Relaxed surfaces of Ti4ON (Cmmm)

Miller indices refer to the conventional cell with roughly a = 7.0 Å, b = 7.0 Å, c = 3.0 Å. A slab's termination, or an adsorbate's site, needn't be the most stable one. Unless it was free, the lattice is the bulk crystal's, which may come from another functional.

A (021) slab with CO added as an adsorbate (1 C, 8 N, 9 O and 32 Ti atoms), relaxed in RPBE with the first 33 atoms held:
50
Lattice="5.854 0 0 -2.7355 11.2851 0 0 0 23.9162" pbc="T T F"
O 2.915 2.219 6.383
N 1.571 5.596 7.063
N 3.073 11.263 7.065
Ti -0.062 4.397 7.225
Ti 1.524 9.955 7.163
Ti 2.798 3.986 7.296
Ti 1.573 1.244 7.411
Ti 4.527 1.57 7.354
Ti 0.334 7.213 7.408
Ti -1.511 9.648 7.377
Ti 3.183 6.893 7.493
O 4.456 3.378 8.431
O 0.193 9.042 8.412
Ti 1.487 5.558 9.349
Ti 3.06 11.191 9.313
N 1.587 1.214 9.499
Ti 0.339 2.832 9.545
Ti 4.392 5.22 9.544
N 3.158 6.842 9.541
Ti 0.129 10.896 9.483
Ti 1.901 8.455 9.563
Ti -1.065 8.122 9.785
Ti 3.225 2.491 9.852
O 0.222 4.625 10.724
O 1.789 10.272 10.692
Ti 1.522 1.122 11.564
Ti 3.076 6.776 11.631
Ti 4.407 0.781 11.871
N 3.16 2.399 11.917
Ti 1.882 4.002 11.933
Ti 0.11 6.443 11.854
N -1.147 8.056 11.875
Ti 3.473 9.678 11.873
Ti 0.48 9.376 12.036
Ti 4.788 3.722 12.096
O 0.249 0.279 13.005
O 1.809 5.894 13.028
Ti -1.072 7.884 13.944
Ti 0.21 2.123 14.037
Ti 3.174 2.32 14.007
Ti 3.482 5.227 14.024
Ti 1.802 7.833 13.982
N 0.398 9.333 14.241
N 4.758 3.658 14.345
Ti 0.425 5.037 14.259
Ti 1.886 10.639 14.289
Ti -1.019 10.749 14.251
C 3.34 9.172 14.659
O 1.769 1.438 14.994
O -2.485 10.282 15.583

A (021) slab with CO added as an adsorbate (1 C, 8 N, 9 O and 32 Ti atoms), relaxed in RPBE with the first 33 atoms held:
50
Lattice="5.854 0 0 -2.7355 11.2851 0 0 0 23.9162" pbc="T T F"
O 2.915 2.219 6.383
N 1.571 5.596 7.063
N 3.073 11.263 7.065
Ti -0.062 4.397 7.225
Ti 1.524 9.955 7.163
Ti 2.798 3.986 7.296
Ti 1.573 1.244 7.411
Ti 4.527 1.57 7.354
Ti 0.334 7.213 7.408
Ti -1.511 9.648 7.377
Ti 3.183 6.893 7.493
O 4.456 3.378 8.431
O 0.193 9.042 8.412
Ti 1.487 5.558 9.349
Ti 3.06 11.191 9.313
N 1.587 1.214 9.499
Ti 0.339 2.832 9.545
Ti 4.392 5.22 9.544
N 3.158 6.842 9.541
Ti 0.129 10.896 9.483
Ti 1.901 8.455 9.563
Ti -1.065 8.122 9.785
Ti 3.225 2.491 9.852
O 0.222 4.625 10.724
O 1.789 10.272 10.692
Ti 1.522 1.122 11.564
Ti 3.076 6.776 11.631
Ti 4.407 0.781 11.871
N 3.16 2.399 11.917
Ti 1.882 4.002 11.933
Ti 0.11 6.443 11.854
N -1.147 8.056 11.875
Ti 3.473 9.678 11.873
Ti 4.841 3.649 12.078
Ti 0.538 9.321 12.059
O 0.305 0.195 12.964
O 1.894 5.805 13.074
Ti -1.291 8.188 13.947
Ti 3.137 2.373 13.996
Ti 3.79 5.272 13.989
Ti 0.197 1.896 14.096
Ti -0.716 10.957 14.069
Ti 1.454 7.56 14.18
Ti 2.167 10.385 14.193
N 4.842 3.503 14.31
Ti 0.589 4.71 14.305
N 0.452 9.317 14.296
C -0.455 6.482 14.729
O 1.842 1.394 15.071
O 0.7 6.276 15.568

A (021) slab (8 N, 8 O and 32 Ti atoms), relaxed in RPBE with the first 33 atoms held:
48
Lattice="5.854 0 0 -2.7355 11.2851 0 0 0 23.9162" pbc="T T F"
O 2.915 2.219 6.383
N 1.571 5.596 7.063
N 3.073 11.263 7.065
Ti -0.062 4.397 7.225
Ti 1.524 9.955 7.163
Ti 2.798 3.986 7.296
Ti 1.573 1.244 7.411
Ti 4.527 1.57 7.354
Ti 0.334 7.213 7.408
Ti -1.511 9.648 7.377
Ti 3.183 6.893 7.493
O 4.456 3.378 8.431
O 0.193 9.042 8.412
Ti 1.487 5.558 9.349
Ti 3.06 11.191 9.313
N 1.587 1.214 9.499
Ti 0.339 2.832 9.545
Ti 4.392 5.22 9.544
N 3.158 6.842 9.541
Ti 0.129 10.896 9.483
Ti 1.901 8.455 9.563
Ti -1.065 8.122 9.785
Ti 3.225 2.491 9.852
O 0.222 4.625 10.724
O 1.789 10.272 10.692
Ti 1.522 1.122 11.564
Ti 3.076 6.776 11.631
Ti 4.407 0.781 11.871
N 3.16 2.399 11.917
Ti 1.882 4.002 11.933
Ti 0.11 6.443 11.854
N -1.147 8.056 11.875
Ti 3.473 9.678 11.873
Ti 4.804 3.707 12.103
Ti 0.524 9.341 12.069
O 0.293 0.235 12.985
O 1.819 5.856 13.006
Ti -1.17 8.003 13.923
Ti 3.174 2.369 14.007
Ti 3.524 5.253 14.04
Ti 1.677 7.687 14.01
Ti 0.213 2.038 14.067
Ti -0.793 10.909 14.129
Ti 2.073 10.506 14.193
Ti 0.487 4.942 14.256
N 4.79 3.634 14.352
N 0.438 9.303 14.359
O 1.833 1.394 15.036
